Relaxed surfaces of MnGe2O6 (P42/mnm)

Miller indices refer to the conventional cell with roughly a = 4.4 Å, c = 8.6 Å. A slab's termination, or an adsorbate's site, needn't be the most stable one. Unless it was free, the lattice is the bulk crystal's, which may come from another functional.

A (110) slab (16 Ge, 8 Mn and 48 O atoms, net moment 24 μB), relaxed in r2SCAN+U:
72
Lattice="6.2267 0 0 0 8.6451 0 0 0 26.0374" pbc="T T F"
O 0 0 7.105
O 0 2.918 7.075
O 0 5.727 7.075
O 1.935 1.524 8.134
O 4.292 1.524 8.134
O 1.935 7.121 8.134
O 4.292 7.121 8.134
Ge 0 1.436 8.198
Mn 0 4.323 8.204
O 1.951 4.323 8.189
O 4.276 4.323 8.189
Ge 0 7.209 8.198
Mn 3.113 0 8.291
Ge 3.113 2.885 8.497
Ge 3.113 5.76 8.497
O 0 0 9.512
O 0 2.857 9.499
O 0 5.788 9.499
O 3.113 0 10.29
O 3.113 2.873 10.288
O 3.113 5.772 10.288
Mn 0 0 11.389
O 1.214 1.455 11.44
O 5.012 1.455 11.44
Ge 0 2.876 11.375
O 1.208 4.323 11.439
O 5.018 4.323 11.439
Ge 0 5.769 11.375
O 1.214 7.19 11.44
O 5.012 7.19 11.44
Ge 3.113 1.415 11.511
Mn 3.113 4.323 11.535
Ge 3.113 7.23 11.511
O 3.113 0 12.712
O 3.113 2.871 12.702
O 3.113 5.774 12.702
O 0 0 13.326
O 0 2.871 13.335
O 0 5.774 13.335
Ge 0 1.415 14.526
Mn 0 4.323 14.503
Ge 0 7.23 14.526
Mn 3.113 0 14.649
O 1.899 1.455 14.597
O 4.328 1.455 14.597
O 1.905 4.323 14.599
O 4.322 4.323 14.599
O 1.899 7.19 14.597
O 4.328 7.19 14.597
Ge 3.113 2.876 14.662
Ge 3.113 5.769 14.662
O 0 0 15.748
O 0 2.873 15.749
O 0 5.772 15.749
O 3.113 0 16.525
O 3.113 2.857 16.538
O 3.113 5.788 16.538
Ge 0 2.885 17.54
Ge 0 5.76 17.54
Mn 0 0 17.746
Ge 3.113 1.436 17.839
O 1.163 4.323 17.849
Mn 3.113 4.323 17.833
O 5.064 4.323 17.849
Ge 3.113 7.209 17.839
O 1.179 1.524 17.904
O 5.048 1.524 17.904
O 1.179 7.121 17.904
O 5.048 7.121 17.904
O 3.113 0 18.932
O 3.113 2.918 18.962
O 3.113 5.727 18.962

A (210) slab (24 Ge, 12 Mn and 72 O atoms, net moment 36 μB), relaxed in r2SCAN+U with the first 48 atoms held:
108
Lattice="8.6451 0 0 0 9.8452 0 0 0 26.6386" pbc="T T F"
O 0 1.366 11.082
O 2.871 1.367 11.078
O 5.774 1.367 11.078
Mn 0 7.876 11.24
Ge 2.882 7.876 11.24
Ge 5.763 7.876 11.24
O 0 4.542 11.399
O 2.871 4.54 11.402
O 5.774 4.54 11.402
O 1.451 9.023 11.622
O 4.323 9.019 11.621
O 7.194 9.023 11.622
Ge 1.44 0.985 12.225
Mn 4.323 0.985 12.225
Ge 7.205 0.985 12.225
O 1.451 2.791 12.827
O 4.323 2.795 12.828
O 7.194 2.791 12.827
O 2.871 7.274 13.047
O 5.774 7.274 13.047
O 0 7.273 13.051
Mn 0 3.938 13.209
Ge 2.882 3.938 13.209
Ge 5.763 3.938 13.209
O 0 0.603 13.368
O 2.871 0.602 13.371
O 5.774 0.602 13.371
O 1.451 5.085 13.592
O 4.323 5.081 13.59
O 7.194 5.085 13.592
Ge 1.44 6.892 14.194
Mn 4.323 6.892 14.194
Ge 7.205 6.892 14.194
O 1.451 8.699 14.796
O 4.323 8.702 14.797
O 7.194 8.699 14.796
O 0 3.335 15.02
O 2.871 3.336 15.016
O 5.774 3.336 15.016
Mn 0 0 15.178
Ge 2.882 0 15.178
Ge 5.763 0 15.178
O 0 6.511 15.337
O 2.871 6.509 15.34
O 5.774 6.509 15.34
O 1.451 1.147 15.561
O 4.323 1.143 15.559
O 7.194 1.147 15.561
O 2.883 8.923 7.13
O 5.762 8.923 7.13
O 0 8.954 7.144
Mn 4.323 8.908 8.216
Ge 1.441 8.971 8.25
Ge 7.204 8.971 8.25
O 1.525 0.947 8.626
O 7.121 0.947 8.626
O 4.323 0.909 8.692
O 0 5.309 9.127
O 2.914 5.377 9.126
O 5.732 5.377 9.126
Mn 0 2.051 9.168
Ge 2.883 1.958 9.377
Ge 5.763 1.958 9.377
O 1.533 3.173 9.431
O 7.112 3.173 9.431
O 2.837 8.476 9.44
O 5.808 8.476 9.44
O 4.323 3.118 9.454
O 0 8.507 9.453
Ge 1.435 4.99 10.19
Mn 4.323 4.999 10.194
Ge 7.21 4.99 10.19
O 1.457 6.745 10.888
O 7.188 6.745 10.888
O 4.323 6.752 10.882
Ge 1.442 2.935 16.149
Mn 4.323 2.923 16.146
Ge 7.204 2.935 16.149
O 1.512 4.68 16.921
O 4.323 4.709 16.89
O 7.133 4.68 16.921
Ge 2.881 5.92 17.035
Ge 5.765 5.92 17.035
O 0 9.22 16.972
O 2.859 9.199 16.985
O 5.786 9.199 16.985
O 0 2.544 17.322
O 2.886 2.518 17.291
O 5.759 2.518 17.291
Mn 0 5.864 17.253
O 4.323 6.898 17.682
O 1.536 6.915 17.753
O 7.109 6.915 17.753
Ge 1.423 8.845 18.228
Mn 4.323 8.828 18.211
Ge 7.222 8.845 18.228
O 4.323 0.738 18.853
O 1.512 0.765 18.912
O 7.133 0.765 18.912
Mn 0 2.042 19.108
Ge 2.888 2.019 19.052
Ge 5.757 2.019 19.052
O 0 8.436 19.256
O 2.917 8.437 19.3
O 5.728 8.437 19.3
O 1.448 3.003 19.629
O 7.197 3.003 19.629
O 4.323 2.924 19.707

A (100) slab (12 Ge, 6 Mn and 36 O atoms, net moment 18 μB), relaxed in r2SCAN+U:
54
Lattice="4.4029 0 0 0 8.6451 0 0 0 26.9966" pbc="T T F"
O 1.595 0 7.035
O 1.504 2.878 7.07
O 1.504 5.768 7.07
Ge 2.09 1.437 8.027
Mn 2.104 4.323 7.98
Ge 2.09 7.208 8.027
O 3.159 2.83 8.744
O 3.159 5.815 8.744
O 3.158 0 8.787
O 0.875 4.323 9.349
O 0.878 1.439 9.387
O 0.878 7.206 9.387
Mn 4.365 0 10.206
Ge 4.354 2.873 10.176
Ge 4.354 5.772 10.176
O 3.498 1.446 11.036
O 3.496 4.323 10.991
O 3.498 7.199 11.036
O 1.293 2.871 11.544
O 1.293 5.774 11.544
O 1.311 0 11.585
Ge 2.164 1.439 12.403
Mn 2.158 4.323 12.385
Ge 2.164 7.206 12.403
O 3.032 2.871 13.229
O 3.032 5.774 13.229
O 3.036 0 13.255
O 0.834 4.323 13.741
O 0.831 1.451 13.768
O 0.831 7.194 13.768
Mn 4.359 0 14.612
Ge 4.365 2.883 14.594
Ge 4.365 5.762 14.594
O 3.513 4.323 15.411
O 3.495 1.451 15.453
O 3.495 7.194 15.453
O 1.295 0 16.005
O 1.296 2.877 15.961
O 1.296 5.768 15.961
Ge 2.152 1.45 16.821
Mn 2.163 4.323 16.79
Ge 2.152 7.195 16.821
O 3.076 0 17.647
O 3.079 2.884 17.61
O 3.079 5.762 17.61
O 0.957 4.323 18.21
O 0.957 1.492 18.253
O 0.957 7.153 18.253
Mn 4.306 0 19.016
Ge 4.292 2.885 18.97
Ge 4.292 5.76 18.97
O 3.706 1.445 19.926
O 3.706 7.2 19.926
O 3.797 4.323 19.962

A (211) slab (24 Ge, 12 Mn and 72 O atoms, net moment 36 μB), relaxed in r2SCAN+U:
108
Lattice="9.7017 0 0 3.9963 8.9976 0 0 0 26.76" pbc="T T F"
O 5.66 7.251 7.099
O 6.406 4.787 7.64
O 8.084 1.908 7.67
O 8.539 6.317 7.695
Ge 7.312 3.443 8.193
Ge 4.438 7.808 8.23
O 0.997 0.55 8.367
O 11.162 5.268 8.421
Mn 6.885 6.476 8.354
Mn 9.653 2.151 8.638
O 8.997 3.873 8.62
O 12.45 8 8.6
O 7.513 8.458 8.991
O 1.746 2.636 9.111
O 3.975 4.078 9.097
Ge 9.532 5.639 9.076
Ge 2.549 1.002 9.36
O 5.278 6.898 9.488
O 6.528 2.942 9.712
O 10.032 7.348 9.671
O 4.273 1.553 9.771
Ge 2.314 4.438 9.754
O 7.789 5.806 9.941
Ge 9.056 8.857 9.996
O 9.077 1.754 10.315
Mn 11.775 7.764 10.35
O 6.784 0.447 10.381
Mn 4.785 3.304 10.471
O 2.925 6.107 10.492
O 10.34 4.732 10.652
O 1.937 0.627 11.006
O 5.461 4.933 11.148
O 3.715 8.271 11.146
Ge 7.358 2.085 11.178
Ge 4.587 6.584 11.168
O 3.123 3.534 11.28
O 8.026 3.789 11.71
Ge 7.176 5.461 11.688
O 8.508 8.486 11.662
Ge 9.957 0.952 11.837
O 5.722 2.366 11.944
O 6.257 7.099 11.868
O 11.081 7.389 12.232
Mn 9.733 4.33 12.348
O 10.594 2.646 12.355
O 8.81 5.975 12.439
O 8.287 1.254 12.546
Mn 6.823 8.794 12.483
O 3.943 6.232 12.899
O 3.449 1.509 13.031
Ge 2.568 3.173 13.054
O 11.393 4.83 13.093
Ge 9.447 7.644 13.104
O 1.145 0.125 13.235
O 6.559 5.072 13.525
O 6.012 0.366 13.667
Ge 5.136 2.023 13.706
O 4.254 3.688 13.729
Ge 11.955 6.55 13.656
O 7.757 7.962 13.861
O 9.118 3.942 14.214
Mn 4.877 5.4 14.277
O 12.592 8.219 14.321
Mn 7.672 0.866 14.412
O 6.811 2.551 14.405
O 10.321 6.805 14.528
O 1.981 2.83 14.816
Ge 7.448 4.245 14.923
O 5.442 7.095 14.892
O 9.38 1.408 15.05
O 3.192 5.708 15.098
Ge 4.523 8.733 15.072
O 4.58 1.663 15.48
O 2.243 0.264 15.612
Ge 10.047 3.112 15.582
O 7.985 5.923 15.614
Ge 7.113 7.61 15.592
O 5.766 4.57 15.754
O 7.066 0.465 16.108
Mn 2.919 1.893 16.289
O 8.775 8.087 16.267
O 8.328 3.442 16.445
O 10.621 4.75 16.379
Mn 9.626 6.431 16.41
Ge 2.644 5.337 16.764
O 3.91 8.388 16.819
Ge 5.389 0.759 17.006
O 1.176 2.255 17.048
O 3.43 3.644 16.989
O 11.37 6.846 17.089
O 6.422 7.297 17.272
Ge 5.155 4.194 17.4
O 5.957 2.561 17.649
O 3.728 1.118 17.662
Ge 11.87 8.556 17.684
O 4.187 5.736 17.769
O 8.409 1.324 18.14
Mn 7.753 3.046 18.122
O 8.952 6.194 18.16
O 10.239 8.926 18.339
O 6.707 4.646 18.393
Mn 4.815 7.719 18.406
Ge 7.262 6.386 18.53
Ge 10.094 1.753 18.567
O 1.298 0.41 19.12
O 9.322 3.288 19.09
O 12.863 7.877 19.065
O 6.04 6.943 19.661
